Relaxed structures from a DFT study of Cr on Ga's site at the Ga core of the 90° Shockley partial in GaAs (F-43m)

They can include metastable forms and reference structures, such as a clean host or a free molecule. Learned potentials proposed many of the starting structures, and made any amorphous part.

The defect in the dipole's cell (As288CrGa287, net moment 3 μB), relaxed in r2SCAN:
576
Lattice="19.6274 -19.6999 0.0151 21.968 19.6999 -0.0305 0 0 16.0337" pbc="T T T"
As 20.437 -16.824 0.013
Ga 22.731 -15.995 0.014
As 15.679 -13.53 0.01
As 22.623 -13.538 0.012
Ga 18.001 -12.708 0.013
Ga 24.904 -12.675 0.006
As 10.98 -10.248 0.02
As 17.969 -10.249 0.008
As 24.877 -10.234 0.006
Ga 27.187 -9.454 0.007
Ga 20.289 -9.433 0.009
As 20.325 -6.974 0.007
As 27.204 -7.002 0.011
Ga 22.642 -6.15 0.006
Ga 29.505 -6.207 0.025
Ga 8.592 -6.119 0.015
As 36.226 -3.798 -0.01
As 8.498 -3.665 0.012
As 22.766 -3.69 0.002
As 29.562 -3.748 0.016
Ga 3.81 -2.863 0.012
Ga 18.195 -2.867 -0.002
Ga 25.085 -2.862 -0.003
As 18.542 -0.423 -0.003
Ga 1.105 0.416 0.019
Ga 7.912 0.4 0.038
As 35.445 2.827 0.004
As 21.14 2.872 -0.002
Ga 16.633 3.742 -0.001
Ga 23.47 3.71 -0.005
Ga 37.757 3.712 -0.012
As 30.601 6.109 0.031
As 16.699 6.177 0.013
As 23.58 6.164 0
Ga 12.132 6.963 -0.013
Ga 18.994 6.986 0.003
Ga 25.909 6.978 0.003
Ga 32.938 6.963 -0.001
As 12.13 9.397 -0.004
As 19.017 9.433 0.006
As 25.945 9.438 -0.001
Ga 14.424 10.195 0.031
Ga 21.315 10.263 -0.004
Ga 28.27 10.262 0.01
As 21.278 12.718 -0.008
As 28.243 12.725 -0.008
Ga 16.684 13.459 -0.007
Ga 23.581 13.544 -0.012
As 23.472 16 -0.023
Ga 18.847 16.797 -0.02
As 3.446 -0.413 0.072
Ga 30.586 3.623 0.086
As 14.401 12.636 0.072
Ga 31.872 -3.02 0.218
Ga 13.942 0.573 0.218
As 32.429 -0.628 0.726
Ga 11.7 0.524 1.186
As 34.723 -0.618 1.742
As 12.241 -3.563 1.842
As 10.961 2.771 1.815
Ga 12.18 -6.044 1.939
Ga 24.33 0.428 1.934
As 16.982 -16.816 2.011
Ga 19.288 -15.984 2.015
As 19.17 -13.532 2.013
As 26.042 -13.498 1.994
Ga 14.472 -12.741 2.016
Ga 21.476 -12.714 2.013
As 14.467 -10.259 2.008
As 21.439 -10.259 2.01
As 28.312 -10.286 2.009
Ga 30.613 -9.519 2.01
Ga 9.817 -9.384 2.028
Ga 16.802 -9.432 2.014
Ga 23.741 -9.432 2.013
As 30.604 -7.089 2.014
As 16.842 -6.964 2.017
As 23.769 -6.979 2.009
As 9.83 -6.893 2.013
Ga 19.179 -6.151 2.012
Ga 26.075 -6.176 2.006
As 5.027 -3.663 2.024
As 19.31 -3.691 2.015
As 26.168 -3.718 2.001
Ga 35.104 -3.039 2.009
Ga 21.646 -2.856 2.003
Ga 28.471 -2.933 2.016
Ga 14.688 -2.808 1.973
As 28.792 -0.475 1.95
As 21.977 -0.408 1.984
Ga 17.512 0.411 2.031
Ga 39.27 0.431 1.97
As 4.253 2.875 2.005
As 17.712 2.868 2.005
As 24.637 2.876 1.988
Ga 34.155 3.577 2.009
Ga 20.015 3.699 2.005
Ga 27.009 3.673 1.999
Ga 6.509 3.766 1.963
Ga 13.176 3.773 1.966
As 27.087 6.143 2.001
As 34.1 6.078 1.995
As 13.239 6.201 2.016
As 20.125 6.154 2.006
Ga 29.435 6.949 2.041
Ga 8.717 6.972 1.998
Ga 15.547 6.962 2.019
Ga 22.432 6.989 2.004
As 15.569 9.402 2.031
As 22.47 9.447 2.003
As 29.462 9.436 2.014
Ga 17.86 10.229 2.012
Ga 24.785 10.275 2.002
As 17.826 12.679 2.009
As 24.761 12.736 1.995
Ga 20.111 13.519 1.997
Ga 27.08 13.575 1.999
As 20.002 15.974 1.984
Ga 22.282 16.816 1.98
As 21.956 19.273 1.982
Ga 32.888 -6.309 2.119
Ga 7.35 -2.784 2.062
As 15.228 -0.401 2.055
Ga 4.65 0.425 2.057
As 31.708 2.774 2.139
As 32.854 -3.877 2.242
As 7.035 -0.326 2.185
Ga 31.036 0.398 2.455
As 11.757 -0.354 3.58
Cr 9.925 3.76 3.791
Ga 11.196 -2.736 3.905
As 38.073 -0.431 3.913
Ga 27.648 0.407 3.905
Ga 35.691 0.416 3.879
As 20.443 -16.823 4.016
Ga 22.735 -15.991 4.021
As 15.676 -13.541 4.014
As 22.617 -13.542 4.018
Ga 17.999 -12.717 4.015
Ga 24.908 -12.719 4.016
As 10.982 -10.257 4.025
As 17.972 -10.259 4.013
As 24.864 -10.273 4.014
Ga 27.161 -9.483 4.007
Ga 13.305 -9.383 4.003
Ga 20.291 -9.44 4.013
As 20.329 -6.983 4.011
As 27.159 -7.048 4.01
As 13.326 -6.895 3.978
Ga 29.467 -6.337 4.016
Ga 22.642 -6.152 4.01
Ga 15.684 -6.108 4.018
Ga 8.675 -5.994 4.023
As 29.461 -3.921 4.004
As 36.234 -3.773 4.033
As 22.763 -3.697 4.004
As 15.783 -3.643 4.024
As 8.705 -3.486 4.026
Ga 3.785 -2.872 4.016
Ga 25.077 -2.875 4.001
Ga 18.165 -2.848 4.015
As 3.445 -0.417 4.011
As 25.35 -0.421 3.974
Ga 1.127 0.422 3.991
Ga 14.049 0.395 4.031
Ga 20.879 0.422 4.023
As 28.149 2.831 4.026
As 14.27 2.867 3.962
As 21.154 2.873 4.004
As 35.415 2.859 3.996
As 7.605 3.065 4.013
Ga 16.568 3.68 4.002
Ga 23.485 3.706 3.997
Ga 37.754 3.701 3.977
As 16.674 6.134 4.017
As 9.804 6.175 4.039
As 23.595 6.167 4.002
Ga 32.94 6.949 4.008
Ga 12.098 6.989 4.021
Ga 18.973 6.959 4.008
Ga 25.925 6.992 4.003
As 12.116 9.423 4.018
As 19.007 9.411 4.01
As 25.969 9.462 4.001
Ga 14.427 10.179 4.043
Ga 21.305 10.25 4.006
Ga 28.3 10.307 4.009
As 21.27 12.706 4.001
As 28.308 12.792 3.997
Ga 16.682 13.474 4.021
Ga 23.572 13.535 3.996
As 23.456 15.989 3.986
Ga 18.848 16.815 3.98
As 18.533 -0.406 4.074
Ga 30.569 3.615 4.133
As 30.596 6.102 4.073
As 14.416 12.611 4.082
Ga 31.67 -3.046 4.245
Ga 8.069 0.659 4.251
As 31.156 -0.64 4.772
Ga 10.317 0.668 5.254
As 28.854 -0.622 5.764
As 34.777 -0.48 5.928
Ga 39.249 0.42 5.926
As 10.885 3.018 5.891
As 16.96 -16.824 6.015
Ga 19.273 -15.996 6.019
As 19.159 -13.541 6.022
As 26.03 -13.485 6.046
Ga 14.509 -12.699 6.018
Ga 21.467 -12.722 6.024
As 21.431 -10.266 6.021
As 14.485 -10.232 6.004
As 28.3 -10.239 6.025
Ga 30.607 -9.486 6.039
Ga 9.818 -9.386 6.029
Ga 16.818 -9.423 6.015
Ga 23.732 -9.441 6.016
As 30.603 -7.056 6.044
As 16.857 -6.964 6.007
As 23.756 -6.992 6.016
As 9.829 -6.895 6.024
Ga 19.191 -6.151 6.013
Ga 26.06 -6.204 6.016
Ga 12.177 -6.047 6.002
As 26.129 -3.757 6.013
As 5.005 -3.687 6.012
As 19.321 -3.697 6.007
As 12.234 -3.56 5.993
Ga 28.427 -3.027 5.989
Ga 21.656 -2.862 6.01
Ga 35.078 -2.945 6.019
Ga 7.311 -2.791 6.002
Ga 14.646 -2.781 6.049
As 21.994 -0.416 6.018
Ga 4.476 0.422 6.046
Ga 24.31 0.44 5.999
As 4.233 2.883 6.015
As 17.692 2.863 6.008
As 24.621 2.885 6.009
Ga 13.209 3.724 5.973
Ga 20.01 3.688 6.004
Ga 26.976 3.702 6.003
Ga 34.234 3.693 6.038
Ga 6.492 3.778 6.032
As 20.12 6.147 6.01
As 13.256 6.17 6.002
As 27.077 6.163 6.014
As 34.154 6.156 6.011
Ga 8.688 7.031 6.012
Ga 15.553 6.96 6.024
Ga 22.431 6.978 6.005
Ga 29.42 6.978 6.049
As 15.573 9.401 6.044
As 22.468 9.437 6.008
As 29.457 9.455 6.022
Ga 17.866 10.22 6.015
Ga 24.783 10.262 6.005
As 17.838 12.666 6.012
As 24.754 12.722 5.999
Ga 20.115 13.529 6.003
Ga 27.07 13.557 5.995
As 20.005 15.988 5.989
Ga 22.287 16.827 5.988
As 21.974 19.287 5.961
Ga 32.898 -6.294 6.096
As 6.764 -0.374 6.066
Ga 17.326 0.418 6.065
As 32.867 -3.859 6.175
As 14.931 -0.332 6.182
As 31.908 2.826 6.153
Ga 32.551 0.443 6.461
As 10.209 -0.35 7.583
Ga 10.82 -2.747 7.889
As 25.512 -0.42 7.939
Ga 27.903 0.419 7.899
Ga 35.93 0.392 7.883
As 20.429 -16.824 8.026
Ga 22.72 -15.992 8.029
As 15.679 -13.53 8.026
As 22.615 -13.536 8.032
Ga 18.002 -12.709 8.029
Ga 24.892 -12.669 8.034
As 10.981 -10.247 8.036
As 17.97 -10.25 8.024
As 24.873 -10.227 8.028
Ga 13.315 -9.412 8.012
Ga 20.29 -9.433 8.025
Ga 27.175 -9.425 8.026
As 20.327 -6.975 8.023
As 27.199 -6.98 8.028
As 13.357 -6.94 7.984
Ga 22.643 -6.151 8.023
Ga 29.505 -6.202 8.042
Ga 8.6 -6.1 8.028
Ga 15.707 -6.139 8.013
As 36.227 -3.795 8.006
As 15.836 -3.684 8.005
As 22.768 -3.691 8.018
As 29.563 -3.744 8.033
As 8.509 -3.639 8.024
Ga 3.811 -2.86 8.028
Ga 18.195 -2.867 8.014
Ga 25.087 -2.863 8.013
As 18.538 -0.423 8.011
As 38.225 -0.436 7.964
Ga 1.107 0.417 8.033
Ga 20.857 0.423 7.998
As 35.445 2.828 8.02
As 7.623 2.893 8.006
As 21.142 2.873 8.011
As 28.186 2.859 7.984
As 14.35 2.998 8.002
Ga 23.472 3.71 8.011
Ga 37.757 3.712 8.004
Ga 9.864 3.789 7.952
Ga 16.635 3.75 8.01
As 30.601 6.109 8.048
As 9.832 6.22 7.995
As 16.709 6.185 8.027
As 23.581 6.166 8.015
Ga 12.134 6.981 8.005
Ga 19.002 6.99 8.017
Ga 25.911 6.981 8.019
Ga 32.938 6.963 8.016
As 12.131 9.411 8.013
As 19.022 9.437 8.022
As 25.948 9.443 8.015
Ga 14.427 10.203 8.048
Ga 21.318 10.266 8.012
Ga 28.274 10.27 8.026
As 21.28 12.721 8.008
As 28.251 12.736 8.008
Ga 16.686 13.463 8.01
Ga 23.583 13.547 8.004
As 23.474 16.002 7.993
Ga 18.848 16.799 7.997
As 3.45 -0.41 8.084
Ga 7.916 0.417 8.053
Ga 30.587 3.623 8.103
As 14.403 12.643 8.089
Ga 31.873 -3.017 8.235
Ga 13.893 0.613 8.272
As 32.43 -0.627 8.742
Ga 11.646 0.605 9.298
As 34.724 -0.616 9.759
As 12.242 -3.561 9.851
Ga 24.333 0.428 9.949
As 10.972 2.924 9.913
As 16.98 -16.815 10.028
Ga 19.285 -15.984 10.033
As 19.167 -13.532 10.032
As 26.04 -13.499 10.016
Ga 14.472 -12.742 10.032
Ga 21.471 -12.713 10.034
As 14.467 -10.261 10.023
As 21.438 -10.258 10.029
As 28.301 -10.251 10.022
Ga 30.613 -9.51 10.028
Ga 9.817 -9.381 10.043
Ga 16.803 -9.433 10.03
Ga 23.738 -9.428 10.034
As 30.605 -7.082 10.032
As 16.844 -6.966 10.031
As 23.768 -6.976 10.029
As 9.829 -6.889 10.028
Ga 19.181 -6.153 10.028
Ga 26.073 -6.17 10.03
Ga 12.18 -6.044 9.95
As 5.026 -3.665 10.04
As 19.312 -3.692 10.029
As 26.168 -3.714 10.021
Ga 35.106 -3.036 10.026
Ga 21.647 -2.856 10.018
Ga 28.472 -2.932 10.034
Ga 14.687 -2.809 9.987
As 28.793 -0.474 9.968
As 21.98 -0.408 9.997
Ga 17.506 0.411 10.041
Ga 39.272 0.432 9.987
As 4.232 2.874 10.017
As 17.714 2.868 10.015
As 24.637 2.876 10.005
Ga 34.156 3.577 10.026
Ga 20.017 3.699 10.018
Ga 27.009 3.674 10.015
Ga 6.483 3.76 9.983
Ga 13.211 3.818 9.985
As 27.087 6.143 10.018
As 34.101 6.078 10.011
As 13.268 6.236 10.026
As 20.127 6.154 10.022
Ga 8.697 7.02 9.991
Ga 15.572 6.981 10.032
Ga 22.434 6.989 10.021
As 15.58 9.417 10.047
As 22.471 9.447 10.019
As 29.463 9.437 10.03
Ga 17.868 10.239 10.027
Ga 24.785 10.275 10.018
As 17.831 12.687 10.026
As 24.761 12.736 10.012
Ga 20.115 13.524 10.014
Ga 27.08 13.575 10.016
As 20.004 15.978 10.001
Ga 22.284 16.818 9.996
As 21.958 19.274 9.998
Ga 32.89 -6.304 10.136
Ga 7.348 -2.785 10.073
As 15.217 -0.4 10.062
Ga 4.649 0.427 10.072
Ga 29.435 6.95 10.057
As 7.034 -0.333 10.194
As 31.709 2.774 10.156
As 32.855 -3.873 10.259
Ga 31.036 0.398 10.472
As 11.762 -0.368 11.626
Ga 11.197 -2.754 11.916
As 38.075 -0.429 11.93
Ga 27.648 0.407 11.922
Ga 35.692 0.416 11.897
Ga 9.853 3.801 11.928
As 20.437 -16.824 12.035
Ga 22.727 -15.993 12.04
As 15.675 -13.541 12.032
As 22.616 -13.543 12.037
Ga 17.998 -12.717 12.034
Ga 24.907 -12.72 12.034
As 10.981 -10.257 12.04
As 17.971 -10.259 12.031
As 24.863 -10.273 12.033
Ga 27.158 -9.48 12.033
Ga 13.306 -9.385 12.018
Ga 20.29 -9.44 12.032
As 20.329 -6.982 12.029
As 27.158 -7.046 12.033
As 13.326 -6.898 11.99
Ga 29.467 -6.337 12.036
Ga 22.641 -6.15 12.029
Ga 15.685 -6.112 12.031
Ga 8.674 -5.996 12.04
As 29.461 -3.921 12.022
As 22.762 -3.695 12.022
As 15.786 -3.648 12.034
As 8.702 -3.489 12.041
Ga 3.784 -2.875 12.032
Ga 18.168 -2.85 12.029
Ga 25.077 -2.874 12.021
As 3.445 -0.42 12.026
As 25.35 -0.42 11.992
Ga 1.127 0.422 12.008
Ga 14.059 0.394 12.045
Ga 20.883 0.422 12.035
As 28.149 2.831 12.043
As 14.289 2.867 11.969
As 21.154 2.874 12.019
As 35.416 2.859 12.014
As 7.569 3.001 12.005
Ga 16.582 3.681 12.015
Ga 23.485 3.706 12.013
Ga 37.755 3.701 11.996
As 16.679 6.136 12.033
As 9.842 6.232 11.979
As 23.594 6.167 12.019
Ga 32.94 6.95 12.024
Ga 12.134 7.01 12.03
Ga 18.978 6.96 12.025
Ga 25.924 6.991 12.02
As 12.127 9.438 12.035
As 19.009 9.412 12.026
As 25.968 9.461 12.018
Ga 21.306 10.251 12.023
Ga 28.3 10.306 12.026
As 21.27 12.706 12.018
As 28.306 12.79 12.014
Ga 16.686 13.479 12.038
Ga 23.571 13.534 12.013
As 23.455 15.988 12.002
Ga 18.85 16.818 11.998
As 36.236 -3.769 12.05
As 18.54 -0.408 12.079
As 30.595 6.102 12.09
Ga 14.436 10.19 12.06
As 14.421 12.62 12.099
Ga 30.569 3.615 12.15
Ga 31.67 -3.045 12.263
Ga 8.064 0.61 12.282
As 31.155 -0.64 12.79
Ga 10.305 0.588 13.305
As 28.853 -0.622 13.782
As 34.776 -0.481 13.944
Ga 39.25 0.42 13.944
As 10.943 2.908 13.888
As 16.961 -16.824 14.035
Ga 19.275 -15.996 14.04
As 19.16 -13.541 14.041
Ga 14.508 -12.699 14.036
Ga 21.468 -12.723 14.042
As 21.431 -10.267 14.039
As 28.309 -10.271 14.034
As 14.484 -10.231 14.021
Ga 9.817 -9.389 14.045
Ga 16.817 -9.422 14.032
Ga 23.732 -9.441 14.034
As 16.856 -6.964 14.024
As 23.755 -6.992 14.035
As 9.829 -6.898 14.042
Ga 19.189 -6.151 14.03
Ga 26.062 -6.208 14.039
Ga 12.18 -6.056 14.016
As 26.129 -3.759 14.034
As 4.999 -3.697 14.029
As 19.32 -3.696 14.024
As 12.238 -3.572 14.006
Ga 28.427 -3.027 14.007
Ga 21.655 -2.861 14.027
Ga 35.078 -2.946 14.037
Ga 7.306 -2.81 14.025
As 21.993 -0.415 14.034
Ga 24.309 0.441 14.016
As 4.231 2.876 14.03
As 17.695 2.863 14.027
As 24.619 2.886 14.027
Ga 13.231 3.7 13.985
Ga 20.011 3.687 14.022
Ga 26.975 3.702 14.02
Ga 6.494 3.756 14.036
As 20.118 6.146 14.03
As 13.253 6.151 14.017
As 27.076 6.163 14.031
As 34.153 6.156 14.028
Ga 8.709 6.987 14.01
Ga 15.549 6.951 14.04
Ga 22.429 6.977 14.024
As 22.466 9.435 14.025
As 29.456 9.453 14.038
Ga 17.864 10.216 14.031
Ga 24.781 10.259 14.022
As 17.837 12.663 14.029
As 24.749 12.717 14.016
Ga 20.114 13.527 14.02
Ga 27.065 13.549 14.012
As 20.004 15.986 14.006
Ga 22.287 16.826 14.006
As 21.975 19.286 13.979
As 26.04 -13.504 14.051
Ga 30.609 -9.492 14.057
As 30.603 -7.06 14.062
Ga 32.897 -6.296 14.114
Ga 14.653 -2.794 14.061
As 6.75 -0.4 14.094
Ga 4.47 0.414 14.065
Ga 17.349 0.415 14.073
Ga 34.234 3.693 14.055
Ga 29.42 6.977 14.066
As 15.571 9.394 14.06
As 32.867 -3.861 14.192
As 14.968 -0.349 14.176
As 31.908 2.826 14.17
Ga 32.551 0.443 14.479
As 10.186 -0.425 15.594
Ga 10.813 -2.797 15.906
Ga 27.901 0.42 15.917
Ga 35.929 0.391 15.9
Ga 9.885 3.739 15.909
Ga 13.315 -9.413 16.03
As 13.356 -6.941 16.004
Ga 15.706 -6.14 16.031
As 15.837 -3.684 16.025
As 25.51 -0.42 15.957
As 38.224 -0.438 15.981
Ga 20.859 0.423 16.017
As 7.63 2.879 16.01
As 28.185 2.859 16.001
As 14.354 2.975 16.022
As 9.84 6.176 16.009
